Relaxed structures from a DFT study of the aqueous equilibrium C6H5O7³⁻ ⇌ C6H4O7⁴⁻ + H⁺; ligand, in any protonation state: citrate

They can include metastable forms and fragments. Learned potentials proposed many of the starting structures.

A dissolved species (6 C, 4 H and 7 O atoms, charge -4, singlet), relaxed in B3LYP-D4 in a continuum of water:
17
pbc="F F F"
O 2.078 -0.311 -0.22
C 0.789 -0.08 0.259
C 0.224 1.289 -0.249
C -0.013 1.339 -1.756
O -1.18 1.09 -2.188
O 0.966 1.622 -2.511
C -0.145 -1.238 -0.181
C -1.625 -1.207 0.205
O -2.435 -1.816 -0.561
O -1.975 -0.624 1.271
C 0.9 -0.044 1.826
O 1.094 -1.149 2.417
O 0.892 1.071 2.427
H 0.956 2.063 0.022
H -0.72 1.514 0.265
H 0.264 -2.17 0.248
H -0.068 -1.349 -1.274

A dissolved species (6 C, 4 H and 7 O atoms, charge -4, singlet), relaxed in B3LYP-D4 in a continuum of water:
17
pbc="F F F"
O 1.093 1.04 1.481
C 0.263 0.17 0.776
C 1.082 -0.75 -0.189
C 1.746 -0.003 -1.343
O 2.868 0.55 -1.137
O 1.143 0.033 -2.46
C -0.783 0.987 -0.027
C -1.797 0.258 -0.913
O -2.177 -0.905 -0.592
O -2.244 0.889 -1.92
C -0.455 -0.721 1.852
O -0.037 -1.898 2.065
O -1.372 -0.177 2.54
H 1.862 -1.24 0.412
H 0.428 -1.53 -0.603
H -1.375 1.569 0.699
H -0.246 1.725 -0.642

A dissolved species with 12 outer waters (6 C, 28 H and 19 O atoms, charge -4, singlet), relaxed in B3LYP-D4 in a continuum of water:
53
pbc="F F F"
O 1.408 0.207 -0.436
C 0.059 0.123 -0.034
C -0.608 1.528 -0.064
C -0.522 2.238 -1.408
O -1.207 1.814 -2.376
O 0.244 3.259 -1.496
C -0.676 -0.9 -0.93
C -2.006 -1.444 -0.425
O -2.371 -2.582 -0.871
O -2.7 -0.771 0.385
C 0.082 -0.416 1.432
O 0.139 -1.68 1.575
O 0.126 0.398 2.392
H -0.127 2.152 0.696
H -1.669 1.42 0.198
H -0.006 -1.753 -1.097
H -0.859 -0.447 -1.915
O -3.902 -4.025 0.911
H -3.86 -3.416 1.678
H -3.394 -3.53 0.221
O 2.64 2.513 -0.137
H 1.962 3.068 -0.566
H 2.189 1.612 -0.193
O -3.524 -1.886 2.768
H -2.68 -2.078 3.236
H -3.246 -1.446 1.929
O 3.504 -0.728 0.802
H 2.647 -0.408 0.359
H 3.953 0.084 1.082
O -1.023 -2.541 3.845
H -0.576 -2.264 3
H -0.563 -1.995 4.507
O 0.39 1.595 -4.589
H -0.277 1.655 -3.863
H 0.829 2.47 -4.53
O 1.337 4.135 -3.79
H 0.874 3.856 -2.953
H 0.785 4.842 -4.157
O 1.142 -0.603 4.716
H 1.775 -1.226 4.309
H 0.715 -0.2 3.915
O -0.872 -4.047 -2.558
H -1.41 -3.487 -1.935
H -1.443 -4.801 -2.765
O 2.525 -2.335 2.833
H 1.614 -2.256 2.473
H 3.023 -1.768 2.197
O 0.157 5.191 0.438
H -0.156 5.969 -0.047
H 0.186 4.473 -0.241
O 2.087 -0.09 -2.972
H 1.518 0.485 -3.523
H 1.766 0.037 -2.026

A dissolved species with 12 outer waters (6 C, 28 H and 19 O atoms, charge -4, singlet), relaxed in B3LYP-D4 in a continuum of water:
53
pbc="F F F"
O 2.005 0.111 -0.51
C 0.734 -0.114 0.039
C -0.263 1.021 -0.341
C -0.406 1.281 -1.833
O -1.309 0.666 -2.478
O 0.369 2.127 -2.377
C 0.223 -1.494 -0.441
C -1.128 -1.948 0.093
O -1.906 -2.576 -0.693
O -1.411 -1.703 1.299
C 0.916 -0.134 1.596
O 1.621 -1.061 2.072
O 0.429 0.811 2.296
H 0.081 1.946 0.133
H -1.251 0.779 0.069
H 0.96 -2.248 -0.12
H 0.211 -1.507 -1.537
O -4.543 -2.829 -0.1
H -3.572 -2.764 -0.309
H -4.99 -2.61 -0.931
O 1.302 1.342 -4.76
H 0.893 1.714 -3.932
H 1.971 1.993 -5.021
O -1.756 -1.94 -3.356
H -1.548 -0.996 -3.202
H -1.795 -2.284 -2.431
O 2.617 2.603 -0.766
H 2.458 1.609 -0.596
H 1.867 2.764 -1.377
O 1.799 3.249 1.812
H 2.1 3.096 0.884
H 1.287 2.439 2.018
O 0.766 0.841 5.007
H 1.425 0.123 5.102
H 0.619 0.851 4.027
O -3.785 0.65 -1.224
H -3.707 0.289 -0.316
H -2.882 0.587 -1.611
O 2.538 -0.614 -3.018
H 2.264 -0.32 -2.098
H 2.136 0.032 -3.631
O -2.173 1.758 2.528
H -1.277 1.389 2.354
H -2.788 1.119 2.13
O 2.545 -1.33 4.574
H 3.479 -1.075 4.54
H 2.211 -1.207 3.642
O 4.08 -1.393 -0.003
H 3.243 -0.842 -0.159
H 4.473 -1.488 -0.882
O -3.821 -0.522 1.4
H -2.936 -0.971 1.441
H -4.376 -1.22 0.996

A dissolved species with 12 outer waters (6 C, 28 H and 19 O atoms, charge -4, singlet), relaxed in B3LYP-D4 in a continuum of water:
53
pbc="F F F"
O 1.352 0.607 -0.474
C 0.008 0.272 -0.215
C -0.965 1.391 -0.697
C -0.978 1.623 -2.202
O -1.693 0.869 -2.921
O -0.275 2.574 -2.679
C -0.304 -1.098 -0.857
C -1.551 -1.835 -0.381
O -1.577 -3.097 -0.567
O -2.496 -1.201 0.159
C -0.106 0.135 1.337
O 0.203 -0.986 1.844
O -0.415 1.15 2.025
H -0.683 2.322 -0.194
H -1.982 1.122 -0.385
H 0.557 -1.758 -0.684
H -0.386 -0.982 -1.949
O 0.455 -4.447 -1.703
H 0.106 -5.346 -1.787
H -0.286 -3.928 -1.286
O 3.047 1.209 1.47
H 2.65 2.053 1.752
H 2.408 0.9 0.752
O -1.094 0.711 -5.58
H -0.187 1.073 -5.563
H -1.366 0.787 -4.629
O -3.445 -1.918 2.643
H -2.684 -1.739 3.241
H -3.135 -1.625 1.754
O 1.796 3.144 -0.965
H 1.059 3.237 -1.61
H 1.685 2.163 -0.745
O 2.451 -0.081 -2.776
H 2.137 0.572 -3.433
H 1.989 0.169 -1.917
O 2.407 -0.531 3.521
H 1.608 -0.858 3.054
H 2.757 0.116 2.861
O 1.38 1.827 -4.655
H 1.927 2.578 -4.929
H 0.758 2.187 -3.966
O -1.106 -1.54 4.14
H -0.911 -0.729 4.644
H -0.597 -1.382 3.301
O 1.104 3.48 1.712
H 0.512 2.699 1.801
H 1.308 3.503 0.747
O -2.971 -4.444 1.399
H -3.204 -3.684 1.973
H -2.5 -4.007 0.648
O 0.229 1.048 4.674
H 1.078 0.575 4.569
H -0.075 1.12 3.733
